Relaxed crystal structures

AcHf2N3 (P63/mmc), relaxed in r2SCAN:
{"group": "P6_3/mmc", "cell": {"a": 3.322, "c": 17.631}, "sites": [["Ac", "2b", 0, 0, 0.25], ["Hf", "4f", "1/3", "2/3", 0.0759], ["N", "2a", 0, 0, 0], ["N", "4f", "1/3", "2/3", 0.6378]]}
